Relaxed structures from a DFT study of Nb at the Σ9 (114)[1-10] symmetric tilt grain boundary in bcc Mo

They can include metastable forms and reference structures, such as a clean host or a free molecule. Learned potentials proposed many of the starting structures, and made any amorphous part.

A periodic cell (143 Mo and 1 Nb atoms), relaxed in r2SCAN with the first 20 atoms held:
144
Lattice="8.9117 0 0 0 9.4523 0 0 0 27.2938" pbc="T T T"
Mo 1.114 3.699 0.082
Mo 5.57 3.699 0.082
Mo 3.342 8.425 0.082
Mo 7.798 8.425 0.082
Mo 1.114 1.07 0.304
Mo 5.57 1.07 0.304
Mo 3.342 5.796 0.304
Mo 7.798 5.796 0.304
Mo 3.342 3.192 1.466
Mo 7.798 3.192 1.466
Mo 1.114 7.918 1.466
Mo 5.57 7.918 1.466
Mo 3.342 0.528 25.355
Mo 7.798 0.528 25.355
Mo 1.114 5.255 25.355
Mo 5.57 5.255 25.355
Mo 3.342 3.078 26.033
Mo 7.798 3.078 26.033
Mo 1.114 7.804 26.033
Mo 5.57 7.804 26.033
Mo 3.344 0.627 2.087
Mo 7.8 0.627 2.087
Mo 1.116 5.353 2.089
Mo 5.572 5.353 2.088
Mo 1.117 2.665 2.859
Mo 5.573 2.666 2.86
Mo 3.346 7.392 2.861
Mo 7.801 7.391 2.861
Mo 1.119 0.066 3.555
Mo 5.574 0.066 3.555
Mo 3.346 4.792 3.555
Mo 7.802 4.792 3.555
Mo 3.346 2.137 4.348
Mo 7.802 2.137 4.348
Mo 1.118 6.862 4.347
Mo 5.574 6.862 4.349
Mo 1.12 4.263 5.05
Mo 5.576 4.262 5.05
Mo 3.348 8.988 5.047
Mo 7.804 8.988 5.047
Mo 1.12 1.635 5.808
Mo 5.576 1.633 5.81
Mo 3.349 6.36 5.812
Mo 7.803 6.36 5.812
Mo 3.349 3.744 6.524
Mo 7.804 3.744 6.524
Mo 1.121 8.47 6.525
Mo 5.577 8.471 6.524
Mo 3.349 1.102 7.315
Mo 7.804 1.102 7.315
Mo 1.12 5.823 7.316
Mo 5.577 5.826 7.319
Mo 1.121 3.215 8.024
Mo 5.576 3.215 8.028
Mo 3.349 7.941 8.023
Mo 7.803 7.941 8.022
Mo 1.121 0.594 8.762
Mo 5.576 0.591 8.776
Mo 3.347 5.317 8.779
Mo 7.806 5.317 8.779
Mo 3.346 2.715 9.492
Mo 7.809 2.715 9.492
Mo 1.121 7.439 9.494
Mo 5.577 7.435 9.494
Mo 3.357 0.053 10.271
Mo 7.798 0.054 10.271
Mo 1.122 4.782 10.29
Mo 5.578 4.777 10.285
Mo 1.123 2.178 10.993
Mo 5.579 2.176 11
Mo 3.356 6.899 10.999
Mo 7.802 6.899 10.999
Mo 1.123 8.911 11.638
Mo 3.351 4.206 11.706
Mo 7.806 4.205 11.706
Mo 5.578 8.926 11.698
Mo 3.373 1.648 12.369
Mo 7.785 1.648 12.369
Mo 1.123 6.385 12.384
Mo 5.579 6.378 12.381
Nb 1.123 0.975 13.722
Mo 5.579 1.02 13.727
Mo 3.358 5.759 13.726
Mo 7.8 5.758 13.726
Mo 5.574 3.657 13.948
Mo 1.12 3.696 13.991
Mo 3.373 8.373 13.984
Mo 7.776 8.373 13.985
Mo 3.364 1.533 15.125
Mo 7.788 1.533 15.125
Mo 1.12 6.251 15.114
Mo 5.576 6.26 15.121
Mo 3.349 4.099 15.738
Mo 7.801 4.099 15.739
Mo 5.575 8.819 15.749
Mo 1.119 8.81 15.794
Mo 1.119 2.059 16.518
Mo 5.574 2.058 16.51
Mo 3.351 6.778 16.518
Mo 7.798 6.778 16.518
Mo 1.118 4.662 17.212
Mo 5.574 4.656 17.212
Mo 3.351 9.387 17.22
Mo 7.797 9.387 17.22
Mo 3.343 2.593 18.011
Mo 7.806 2.593 18.01
Mo 1.119 7.317 18.002
Mo 5.575 7.314 18.009
Mo 1.118 0.469 18.717
Mo 5.574 0.467 18.706
Mo 3.344 5.192 18.704
Mo 7.803 5.192 18.704
Mo 1.118 3.092 19.47
Mo 5.574 3.093 19.466
Mo 3.346 7.82 19.471
Mo 7.802 7.82 19.471
Mo 3.346 0.983 20.185
Mo 7.801 0.983 20.185
Mo 1.118 5.707 20.186
Mo 5.574 5.709 20.184
Mo 3.346 3.628 20.978
Mo 7.801 3.628 20.978
Mo 1.118 8.353 20.975
Mo 5.573 8.355 20.977
Mo 1.117 1.516 21.685
Mo 5.572 1.515 21.683
Mo 3.345 6.241 21.682
Mo 7.8 6.241 21.682
Mo 1.117 4.14 22.433
Mo 5.573 4.139 22.433
Mo 3.345 8.866 22.435
Mo 7.801 8.866 22.435
Mo 3.344 2.02 23.152
Mo 7.8 2.02 23.152
Mo 1.116 6.745 23.153
Mo 5.572 6.745 23.152
Mo 3.344 4.68 23.941
Mo 7.8 4.68 23.941
Mo 1.116 9.406 23.939
Mo 5.572 9.406 23.94
Mo 1.116 2.556 24.651
Mo 5.572 2.556 24.651
Mo 3.344 7.282 24.65
Mo 7.799 7.282 24.65

A slab (143 Mo and 1 Nb atoms), relaxed in r2SCAN with the first 20 atoms held:
144
Lattice="8.9117 0 0 0 9.4523 0 0 0 38.85" pbc="T T F"
Mo 3.34 0.533 18.124
Mo 7.796 0.533 18.124
Mo 1.112 5.259 18.124
Mo 5.568 5.259 18.124
Mo 3.34 3.082 18.81
Mo 7.796 3.082 18.81
Mo 1.112 7.808 18.81
Mo 5.568 7.808 18.81
Mo 1.112 3.729 20.151
Mo 5.568 3.729 20.151
Mo 3.34 8.455 20.151
Mo 7.796 8.455 20.151
Mo 1.112 1.107 20.379
Mo 5.568 1.107 20.379
Mo 3.34 5.833 20.379
Mo 7.796 5.833 20.379
Mo 3.34 3.213 21.536
Mo 7.796 3.213 21.536
Mo 1.112 7.939 21.536
Mo 5.568 7.939 21.536
Mo 1.114 0.922 6.506
Mo 5.57 1.048 6.498
Mo 3.371 5.809 6.495
Mo 7.769 5.809 6.495
Nb 1.112 3.558 7.008
Mo 5.567 3.493 7.126
Mo 3.351 8.251 7.133
Mo 7.785 8.252 7.133
Mo 3.326 1.494 7.763
Mo 7.809 1.494 7.763
Mo 1.111 6.232 7.758
Mo 5.568 6.234 7.766
Mo 3.354 4.145 8.459
Mo 7.783 4.144 8.459
Mo 1.113 8.858 8.473
Mo 5.569 8.868 8.463
Mo 1.113 2.079 9.279
Mo 5.568 2.077 9.281
Mo 3.34 6.801 9.293
Mo 7.797 6.801 9.293
Mo 1.112 4.677 9.98
Mo 5.567 4.682 10.002
Mo 3.341 9.411 10.009
Mo 7.794 9.411 10.009
Mo 3.341 2.575 10.748
Mo 7.796 2.575 10.748
Mo 1.113 7.295 10.761
Mo 5.568 7.299 10.754
Mo 1.113 0.464 11.468
Mo 5.569 0.459 11.476
Mo 3.34 5.183 11.476
Mo 7.797 5.183 11.476
Mo 1.113 3.093 12.25
Mo 5.569 3.091 12.244
Mo 3.339 7.819 12.249
Mo 7.798 7.819 12.249
Mo 3.34 0.994 12.961
Mo 7.796 0.994 12.961
Mo 1.112 5.718 12.954
Mo 5.568 5.718 12.958
Mo 3.34 3.631 13.723
Mo 7.797 3.631 13.723
Mo 1.113 8.356 13.729
Mo 5.568 8.356 13.726
Mo 1.112 1.52 14.444
Mo 5.568 1.519 14.448
Mo 3.34 6.244 14.45
Mo 7.797 6.244 14.45
Mo 1.113 4.142 15.205
Mo 5.569 4.142 15.204
Mo 3.341 8.87 15.204
Mo 7.797 8.87 15.204
Mo 3.341 2.02 15.926
Mo 7.797 2.02 15.926
Mo 1.113 6.747 15.923
Mo 5.569 6.747 15.925
Mo 3.341 4.678 16.703
Mo 7.797 4.677 16.702
Mo 1.113 9.403 16.706
Mo 5.569 9.403 16.704
Mo 1.113 2.558 17.422
Mo 5.569 2.558 17.424
Mo 3.342 7.283 17.426
Mo 7.797 7.283 17.426
Mo 3.34 0.647 22.167
Mo 7.796 0.647 22.167
Mo 1.112 5.373 22.167
Mo 5.568 5.373 22.167
Mo 1.113 2.683 22.931
Mo 5.569 2.683 22.931
Mo 3.341 7.41 22.932
Mo 7.796 7.41 22.932
Mo 1.112 0.083 23.63
Mo 5.568 0.083 23.63
Mo 3.34 4.809 23.63
Mo 7.796 4.809 23.63
Mo 3.338 2.154 24.423
Mo 7.794 2.154 24.423
Mo 1.111 6.88 24.423
Mo 5.566 6.88 24.423
Mo 1.111 4.277 25.135
Mo 5.566 4.277 25.135
Mo 3.338 9.003 25.135
Mo 7.794 9.003 25.135
Mo 1.11 1.645 25.885
Mo 5.566 1.645 25.885
Mo 3.338 6.371 25.885
Mo 7.794 6.371 25.885
Mo 3.338 3.755 26.596
Mo 7.794 3.755 26.596
Mo 1.11 8.481 26.596
Mo 5.566 8.481 26.596
Mo 3.337 1.112 27.388
Mo 7.793 1.112 27.388
Mo 1.11 5.838 27.388
Mo 5.565 5.838 27.388
Mo 1.109 3.228 28.105
Mo 5.565 3.228 28.105
Mo 3.337 7.954 28.105
Mo 7.793 7.954 28.105
Mo 1.108 0.615 28.847
Mo 5.564 0.615 28.847
Mo 3.336 5.341 28.847
Mo 7.792 5.341 28.847
Mo 3.337 2.733 29.562
Mo 7.793 2.733 29.562
Mo 1.109 7.459 29.562
Mo 5.565 7.459 29.562
Mo 3.337 0.067 30.402
Mo 7.793 0.067 30.402
Mo 1.109 4.793 30.402
Mo 5.565 4.793 30.401
Mo 1.109 2.153 31.094
Mo 5.565 2.153 31.094
Mo 3.337 6.879 31.094
Mo 7.792 6.879 31.094
Mo 3.336 4.17 31.713
Mo 7.791 4.17 31.713
Mo 1.108 8.896 31.713
Mo 5.564 8.896 31.713
Mo 3.336 1.712 32.356
Mo 7.792 1.712 32.356
Mo 1.109 6.437 32.356
Mo 5.565 6.437 32.356

A slab (143 Mo and 1 Nb atoms), relaxed in r2SCAN with the first 20 atoms held:
144
Lattice="8.9117 0 0 0 9.4523 0 0 0 38.85" pbc="T T F"
Mo 3.34 0.533 18.124
Mo 7.796 0.533 18.124
Mo 1.112 5.259 18.124
Mo 5.568 5.259 18.124
Mo 3.34 3.082 18.81
Mo 7.796 3.082 18.81
Mo 1.112 7.808 18.81
Mo 5.568 7.808 18.81
Mo 1.112 3.729 20.151
Mo 5.568 3.729 20.151
Mo 3.34 8.455 20.151
Mo 7.796 8.455 20.151
Mo 1.112 1.107 20.379
Mo 5.568 1.107 20.379
Mo 3.34 5.833 20.379
Mo 7.796 5.833 20.379
Mo 3.34 3.213 21.536
Mo 7.796 3.213 21.536
Mo 1.112 7.939 21.536
Mo 5.568 7.939 21.536
Mo 1.113 1.052 6.497
Mo 5.569 1.052 6.497
Mo 3.34 5.778 6.497
Mo 7.796 5.778 6.497
Mo 1.111 3.51 7.137
Mo 5.566 3.51 7.137
Mo 3.338 8.236 7.137
Mo 7.794 8.236 7.137
Mo 3.338 1.497 7.76
Mo 7.794 1.497 7.76
Mo 1.111 6.223 7.76
Mo 5.567 6.223 7.76
Mo 3.34 4.138 8.454
Mo 7.796 4.138 8.454
Mo 1.112 8.864 8.454
Mo 5.568 8.864 8.454
Mo 1.111 2.077 9.287
Mo 5.567 2.077 9.287
Mo 3.34 6.803 9.287
Mo 7.795 6.803 9.287
Mo 1.111 4.684 10.006
Mo 5.566 4.684 10.006
Mo 3.338 9.41 10.006
Mo 7.794 9.41 10.006
Mo 3.339 2.571 10.75
Mo 7.795 2.571 10.75
Mo 1.112 7.297 10.75
Mo 5.567 7.297 10.75
Mo 1.111 0.457 11.474
Mo 5.567 0.457 11.474
Mo 3.34 5.183 11.474
Mo 7.795 5.183 11.474
Mo 1.112 3.09 12.248
Mo 5.568 3.09 12.248
Mo 3.34 7.816 12.248
Mo 7.796 7.816 12.248
Mo 3.339 0.991 12.961
Mo 7.795 0.991 12.961
Mo 1.111 5.717 12.961
Mo 5.567 5.717 12.961
Mo 3.34 3.629 13.724
Mo 7.795 3.629 13.724
Mo 1.112 8.355 13.724
Mo 5.567 8.355 13.724
Mo 1.112 1.517 14.448
Mo 5.568 1.517 14.448
Mo 3.34 6.244 14.448
Mo 7.796 6.243 14.448
Mo 1.113 4.141 15.204
Mo 5.568 4.141 15.204
Mo 3.341 8.868 15.204
Mo 7.796 8.867 15.204
Mo 3.341 2.02 15.926
Mo 7.797 2.02 15.926
Mo 1.113 6.746 15.926
Mo 5.569 6.746 15.926
Mo 3.341 4.676 16.703
Mo 7.797 4.676 16.703
Mo 1.113 9.402 16.703
Mo 5.569 9.402 16.703
Mo 1.113 2.557 17.424
Mo 5.569 2.557 17.424
Mo 3.341 7.283 17.424
Mo 7.797 7.283 17.424
Mo 3.34 0.648 22.167
Mo 7.796 0.648 22.166
Mo 1.112 5.374 22.165
Mo 5.569 5.374 22.165
Mo 1.113 2.685 22.932
Mo 5.569 2.685 22.932
Mo 3.341 7.411 22.93
Mo 7.797 7.411 22.931
Mo 1.113 0.085 23.629
Mo 5.569 0.085 23.629
Mo 3.341 4.809 23.631
Mo 7.797 4.81 23.631
Mo 3.34 2.156 24.423
Mo 7.796 2.156 24.423
Mo 1.112 6.882 24.423
Mo 5.568 6.882 24.423
Mo 1.113 4.279 25.132
Mo 5.567 4.279 25.132
Mo 3.34 9.005 25.136
Mo 7.796 9.005 25.134
Mo 1.112 1.648 25.886
Mo 5.567 1.648 25.885
Mo 3.34 6.375 25.882
Mo 7.796 6.374 25.884
Mo 3.34 3.757 26.6
Mo 7.796 3.757 26.599
Mo 1.113 8.485 26.595
Mo 5.567 8.485 26.595
Mo 3.34 1.119 27.388
Mo 7.796 1.116 27.388
Mo 1.112 5.841 27.389
Mo 5.567 5.841 27.388
Mo 1.114 3.234 28.101
Mo 5.565 3.234 28.101
Mo 3.34 7.96 28.104
Mo 7.795 7.957 28.102
Mo 1.109 0.619 28.844
Mo 5.568 0.619 28.844
Mo 3.339 5.349 28.843
Mo 7.794 5.343 28.85
Mo 3.34 2.732 29.584
Mo 7.796 2.735 29.564
Mo 1.111 7.46 29.559
Mo 5.569 7.46 29.559
Mo 3.34 0.068 30.392
Mo 7.796 0.066 30.401
Mo 1.11 4.798 30.4
Mo 5.57 4.798 30.4
Mo 1.097 2.159 31.079
Mo 5.582 2.159 31.079
Mo 3.34 6.875 31.094
Mo 7.795 6.877 31.09
Mo 3.339 4.21 31.704
Mo 7.794 4.178 31.722
Mo 1.107 8.9 31.709
Mo 5.57 8.901 31.709
Mo 7.795 1.722 32.358
Mo 1.108 6.446 32.359
Mo 5.572 6.446 32.359
Nb 3.339 1.676 32.457

A slab (144 Mo and 1 Nb atoms), relaxed in r2SCAN with the first 20 atoms held:
145
Lattice="8.9117 0 0 0 9.4523 0 0 0 38.85" pbc="T T F"
Mo 3.34 0.533 18.124
Mo 7.796 0.533 18.124
Mo 1.112 5.259 18.124
Mo 5.568 5.259 18.124
Mo 3.34 3.082 18.81
Mo 7.796 3.082 18.81
Mo 1.112 7.808 18.81
Mo 5.568 7.808 18.81
Mo 1.112 3.729 20.151
Mo 5.568 3.729 20.151
Mo 3.34 8.455 20.151
Mo 7.796 8.455 20.151
Mo 1.112 1.107 20.379
Mo 5.568 1.107 20.379
Mo 3.34 5.833 20.379
Mo 7.796 5.833 20.379
Mo 3.34 3.213 21.536
Mo 7.796 3.213 21.536
Mo 1.112 7.939 21.536
Mo 5.568 7.939 21.536
Nb 7.796 3.077 5.682
Mo 1.173 1.107 6.47
Mo 5.507 1.105 6.471
Mo 7.795 5.64 6.472
Mo 3.338 5.718 6.484
Mo 1.097 3.55 7.064
Mo 5.582 3.549 7.065
Mo 3.337 8.239 7.15
Mo 7.792 8.265 7.161
Mo 3.338 1.516 7.746
Mo 7.795 1.496 7.741
Mo 1.123 6.218 7.758
Mo 5.553 6.217 7.759
Mo 3.338 4.166 8.477
Mo 7.795 4.164 8.504
Mo 1.113 8.859 8.459
Mo 5.564 8.86 8.457
Mo 1.113 2.072 9.291
Mo 5.565 2.072 9.292
Mo 3.338 6.809 9.277
Mo 7.793 6.813 9.258
Mo 1.119 4.686 10.004
Mo 5.557 4.686 10.003
Mo 3.338 9.409 10.004
Mo 7.795 9.411 10.029
Mo 3.338 2.569 10.745
Mo 1.115 7.302 10.738
Mo 5.564 7.302 10.739
Mo 7.794 2.564 10.754
Mo 1.115 0.457 11.471
Mo 5.563 0.457 11.471
Mo 3.339 5.191 11.487
Mo 7.795 5.191 11.487
Mo 1.11 3.094 12.248
Mo 5.568 3.093 12.248
Mo 3.339 7.817 12.245
Mo 7.795 7.824 12.233
Mo 3.339 0.995 12.958
Mo 7.795 1.002 12.966
Mo 1.109 5.72 12.96
Mo 5.569 5.719 12.959
Mo 3.34 3.631 13.727
Mo 7.795 3.631 13.728
Mo 1.11 8.357 13.723
Mo 5.569 8.357 13.723
Mo 1.111 1.519 14.445
Mo 5.568 1.519 14.445
Mo 3.34 6.247 14.455
Mo 7.795 6.246 14.455
Mo 1.113 4.143 15.205
Mo 5.568 4.143 15.205
Mo 3.34 8.869 15.203
Mo 7.796 8.866 15.203
Mo 3.34 2.02 15.927
Mo 7.796 2.021 15.929
Mo 1.114 6.748 15.925
Mo 5.567 6.748 15.925
Mo 3.341 4.678 16.703
Mo 7.797 4.679 16.7
Mo 1.114 9.403 16.705
Mo 5.568 9.403 16.704
Mo 1.113 2.558 17.422
Mo 5.569 2.558 17.422
Mo 3.341 7.283 17.429
Mo 7.797 7.283 17.428
Mo 3.34 0.647 22.167
Mo 7.796 0.647 22.167
Mo 1.112 5.373 22.167
Mo 5.568 5.373 22.167
Mo 1.113 2.684 22.931
Mo 5.569 2.684 22.931
Mo 3.341 7.41 22.932
Mo 7.797 7.41 22.932
Mo 1.113 0.083 23.63
Mo 5.568 0.083 23.63
Mo 3.341 4.809 23.63
Mo 7.796 4.809 23.63
Mo 3.339 2.154 24.423
Mo 7.795 2.154 24.423
Mo 1.111 6.881 24.423
Mo 5.567 6.881 24.423
Mo 1.111 4.277 25.135
Mo 5.567 4.277 25.135
Mo 3.339 9.004 25.135
Mo 7.795 9.004 25.135
Mo 1.111 1.646 25.884
Mo 5.567 1.646 25.884
Mo 3.339 6.372 25.885
Mo 7.795 6.372 25.885
Mo 3.339 3.756 26.596
Mo 7.795 3.756 26.596
Mo 1.111 8.482 26.596
Mo 5.567 8.482 26.596
Mo 3.339 1.113 27.387
Mo 7.795 1.113 27.387
Mo 1.111 5.839 27.387
Mo 5.567 5.839 27.387
Mo 1.111 3.229 28.104
Mo 5.566 3.229 28.104
Mo 3.338 7.955 28.104
Mo 7.794 7.955 28.104
Mo 1.11 0.616 28.847
Mo 5.565 0.616 28.847
Mo 3.337 5.342 28.847
Mo 7.793 5.342 28.847
Mo 3.339 2.735 29.561
Mo 7.795 2.735 29.561
Mo 1.111 7.461 29.561
Mo 5.567 7.461 29.561
Mo 3.339 0.069 30.401
Mo 7.794 0.069 30.401
Mo 1.111 4.795 30.401
Mo 5.566 4.795 30.401
Mo 1.11 2.154 31.093
Mo 5.566 2.154 31.093
Mo 3.338 6.88 31.093
Mo 7.794 6.88 31.093
Mo 3.337 4.171 31.712
Mo 7.793 4.171 31.712
Mo 1.109 8.897 31.712
Mo 5.565 8.898 31.712
Mo 3.338 1.713 32.355
Mo 7.794 1.713 32.355
Mo 1.11 6.439 32.355
Mo 5.566 6.439 32.355

A slab (143 Mo and 1 Nb atoms), relaxed in r2SCAN with the first 20 atoms held:
144
Lattice="8.9117 0 0 0 9.4523 0 0 0 38.85" pbc="T T F"
Mo 3.34 0.533 18.124
Mo 7.796 0.533 18.124
Mo 1.112 5.259 18.124
Mo 5.568 5.259 18.124
Mo 3.34 3.082 18.81
Mo 7.796 3.082 18.81
Mo 1.112 7.808 18.81
Mo 5.568 7.808 18.81
Mo 1.112 3.729 20.151
Mo 5.568 3.729 20.151
Mo 3.34 8.455 20.151
Mo 7.796 8.455 20.151
Mo 1.112 1.107 20.379
Mo 5.568 1.107 20.379
Mo 3.34 5.833 20.379
Mo 7.796 5.833 20.379
Mo 3.34 3.213 21.536
Mo 7.796 3.213 21.536
Mo 1.112 7.939 21.536
Mo 5.568 7.939 21.536
Mo 1.112 1.05 6.497
Mo 5.568 1.05 6.497
Mo 3.339 5.776 6.497
Mo 7.795 5.776 6.497
Mo 1.11 3.509 7.136
Mo 5.566 3.509 7.136
Mo 3.338 8.235 7.136
Mo 7.794 8.235 7.136
Mo 3.338 1.496 7.759
Mo 7.794 1.496 7.759
Mo 1.11 6.222 7.759
Mo 5.566 6.222 7.759
Mo 3.339 4.136 8.454
Mo 7.795 4.136 8.454
Mo 1.111 8.863 8.454
Mo 5.567 8.863 8.454
Mo 1.111 2.075 9.287
Mo 5.567 2.075 9.287
Mo 3.339 6.802 9.287
Mo 7.795 6.802 9.287
Mo 1.11 4.683 10.005
Mo 5.566 4.683 10.005
Mo 3.338 9.409 10.005
Mo 7.794 9.409 10.005
Mo 3.339 2.57 10.749
Mo 7.795 2.57 10.749
Mo 1.111 7.296 10.749
Mo 5.567 7.296 10.749
Mo 1.111 0.455 11.473
Mo 5.567 0.455 11.473
Mo 3.339 5.181 11.473
Mo 7.795 5.181 11.473
Mo 1.111 3.089 12.247
Mo 5.567 3.089 12.247
Mo 3.339 7.815 12.248
Mo 7.795 7.815 12.247
Mo 3.339 0.99 12.961
Mo 7.795 0.99 12.961
Mo 1.111 5.716 12.961
Mo 5.567 5.716 12.961
Mo 3.339 3.628 13.724
Mo 7.795 3.628 13.724
Mo 1.111 8.354 13.724
Mo 5.567 8.354 13.724
Mo 1.112 1.516 14.447
Mo 5.567 1.516 14.447
Mo 3.34 6.243 14.447
Mo 7.795 6.243 14.447
Mo 1.112 4.141 15.204
Mo 5.568 4.141 15.204
Mo 3.34 8.867 15.204
Mo 7.796 8.867 15.204
Mo 3.341 2.019 15.926
Mo 7.796 2.019 15.926
Mo 1.113 6.745 15.926
Mo 5.569 6.745 15.926
Mo 3.341 4.676 16.703
Mo 7.797 4.676 16.703
Mo 1.113 9.402 16.703
Mo 5.569 9.402 16.703
Mo 1.113 2.556 17.424
Mo 5.569 2.556 17.424
Mo 3.341 7.282 17.424
Mo 7.797 7.282 17.424
Mo 3.34 0.647 22.167
Mo 7.796 0.647 22.167
Mo 1.112 5.373 22.168
Mo 5.568 5.373 22.168
Mo 1.113 2.684 22.93
Mo 5.568 2.684 22.931
Mo 3.341 7.41 22.932
Mo 7.796 7.41 22.932
Mo 1.112 0.084 23.633
Mo 5.568 0.084 23.631
Mo 3.34 4.809 23.629
Mo 7.796 4.809 23.629
Mo 3.338 2.155 24.424
Mo 7.795 2.155 24.424
Mo 1.111 6.88 24.422
Mo 5.567 6.881 24.422
Mo 1.111 4.278 25.136
Mo 5.567 4.278 25.137
Mo 3.338 9.005 25.137
Mo 7.795 9.005 25.136
Mo 1.111 1.65 25.885
Mo 5.566 1.647 25.885
Mo 3.337 6.375 25.887
Mo 7.795 6.375 25.887
Mo 3.337 3.757 26.597
Mo 7.796 3.756 26.597
Mo 1.11 8.487 26.603
Mo 5.566 8.482 26.596
Mo 3.339 1.114 27.388
Mo 7.793 1.114 27.388
Mo 1.11 5.841 27.386
Mo 5.566 5.838 27.386
Mo 1.11 3.227 28.109
Mo 5.565 3.229 28.107
Mo 3.339 7.954 28.105
Mo 7.792 7.954 28.104
Mo 1.109 0.606 28.843
Mo 5.565 0.612 28.841
Mo 3.335 5.345 28.847
Mo 7.795 5.345 28.848
Mo 3.332 2.734 29.566
Mo 7.799 2.734 29.566
Mo 1.11 7.46 29.566
Mo 5.566 7.462 29.56
Mo 3.339 0.072 30.409
Mo 7.792 0.072 30.409
Mo 1.11 4.827 30.399
Mo 5.566 4.806 30.393
Mo 5.565 2.164 31.083
Mo 3.34 6.887 31.095
Mo 7.79 6.886 31.095
Nb 1.109 2.163 31.157
Mo 3.367 4.175 31.716
Mo 7.763 4.174 31.716
Mo 1.109 8.9 31.726
Mo 5.565 8.875 31.723
Mo 3.458 1.703 32.39
Mo 7.673 1.702 32.39
Mo 1.11 6.441 32.355
Mo 5.566 6.451 32.363

A slab (143 Mo and 1 Nb atoms), relaxed in r2SCAN with the first 20 atoms held:
144
Lattice="8.9117 0 0 0 9.4523 0 0 0 38.85" pbc="T T F"
Mo 3.34 0.533 18.124
Mo 7.796 0.533 18.124
Mo 1.112 5.259 18.124
Mo 5.568 5.259 18.124
Mo 3.34 3.082 18.81
Mo 7.796 3.082 18.81
Mo 1.112 7.808 18.81
Mo 5.568 7.808 18.81
Mo 1.112 3.729 20.151
Mo 5.568 3.729 20.151
Mo 3.34 8.455 20.151
Mo 7.796 8.455 20.151
Mo 1.112 1.107 20.379
Mo 5.568 1.107 20.379
Mo 3.34 5.833 20.379
Mo 7.796 5.833 20.379
Mo 3.34 3.213 21.536
Mo 7.796 3.213 21.536
Mo 1.112 7.939 21.536
Mo 5.568 7.939 21.536
Mo 1.111 1.05 6.497
Mo 5.567 1.05 6.497
Mo 3.34 5.776 6.497
Mo 7.796 5.776 6.497
Mo 1.11 3.509 7.136
Mo 5.566 3.509 7.136
Mo 3.338 8.235 7.136
Mo 7.794 8.235 7.136
Mo 3.338 1.496 7.759
Mo 7.794 1.496 7.759
Mo 1.11 6.222 7.759
Mo 5.566 6.222 7.759
Mo 3.34 4.136 8.454
Mo 7.795 4.136 8.454
Mo 1.111 8.863 8.454
Mo 5.567 8.863 8.454
Mo 1.111 2.075 9.287
Mo 5.567 2.075 9.287
Mo 3.339 6.802 9.287
Mo 7.795 6.802 9.287
Mo 1.11 4.683 10.005
Mo 5.566 4.683 10.005
Mo 3.338 9.409 10.005
Mo 7.794 9.409 10.005
Mo 3.339 2.57 10.749
Mo 7.795 2.57 10.749
Mo 1.111 7.296 10.749
Mo 5.567 7.296 10.749
Mo 1.111 0.455 11.473
Mo 5.567 0.455 11.473
Mo 3.339 5.181 11.473
Mo 7.795 5.181 11.473
Mo 1.112 3.089 12.248
Mo 5.567 3.089 12.248
Mo 3.34 7.815 12.248
Mo 7.795 7.815 12.248
Mo 3.339 0.99 12.961
Mo 7.795 0.99 12.961
Mo 1.111 5.716 12.961
Mo 5.567 5.716 12.961
Mo 3.34 3.628 13.724
Mo 7.795 3.628 13.724
Mo 1.112 8.354 13.724
Mo 5.567 8.354 13.724
Mo 1.112 1.517 14.448
Mo 5.568 1.517 14.448
Mo 3.34 6.243 14.447
Mo 7.795 6.243 14.447
Mo 1.112 4.141 15.204
Mo 5.568 4.141 15.204
Mo 3.34 8.867 15.204
Mo 7.796 8.867 15.204
Mo 3.341 2.019 15.926
Mo 7.796 2.019 15.926
Mo 1.113 6.745 15.926
Mo 5.569 6.745 15.926
Mo 3.341 4.676 16.703
Mo 7.797 4.676 16.703
Mo 1.113 9.402 16.703
Mo 5.569 9.402 16.703
Mo 1.113 2.556 17.424
Mo 5.569 2.556 17.424
Mo 3.341 7.282 17.424
Mo 7.797 7.282 17.424
Mo 3.34 0.647 22.167
Mo 7.796 0.646 22.168
Mo 1.112 5.375 22.163
Mo 5.568 5.375 22.163
Mo 1.113 2.684 22.932
Mo 5.569 2.684 22.932
Mo 3.341 7.41 22.931
Mo 7.797 7.411 22.93
Mo 1.112 0.085 23.631
Mo 5.569 0.085 23.631
Mo 3.341 4.808 23.634
Mo 7.797 4.811 23.628
Mo 3.34 2.155 24.425
Mo 7.795 2.157 24.422
Mo 1.111 6.882 24.424
Mo 5.568 6.881 24.424
Mo 1.111 4.281 25.129
Mo 5.569 4.281 25.129
Mo 3.34 9.003 25.135
Mo 7.795 9.005 25.14
Mo 1.114 1.646 25.884
Mo 5.564 1.646 25.884
Mo 3.339 6.372 25.887
Mo 7.795 6.376 25.883
Mo 3.34 3.755 26.604
Mo 7.796 3.759 26.594
Mo 1.113 8.481 26.598
Mo 5.566 8.481 26.598
Mo 3.339 1.109 27.387
Mo 7.795 1.108 27.38
Mo 1.114 5.842 27.39
Mo 5.564 5.842 27.39
Mo 1.132 3.238 28.092
Mo 5.546 3.238 28.092
Mo 3.339 7.954 28.106
Mo 7.795 7.95 28.11
Mo 1.117 0.612 28.85
Mo 5.559 0.612 28.85
Mo 3.338 5.349 28.856
Mo 7.794 5.365 28.85
Mo 3.339 2.736 29.571
Nb 7.795 2.729 29.572
Mo 1.114 7.465 29.568
Mo 5.564 7.465 29.568
Mo 3.339 0.069 30.402
Mo 7.795 0.053 30.418
Mo 1.112 4.804 30.412
Mo 5.566 4.804 30.412
Mo 1.12 2.151 31.107
Mo 5.558 2.151 31.107
Mo 3.339 6.885 31.1
Mo 7.795 6.885 31.104
Mo 3.338 4.174 31.723
Mo 1.118 8.906 31.726
Mo 5.559 8.906 31.727
Mo 7.794 4.196 31.752
Mo 3.339 1.717 32.369
Mo 7.795 1.702 32.378
Mo 1.12 6.447 32.364
Mo 5.561 6.448 32.364
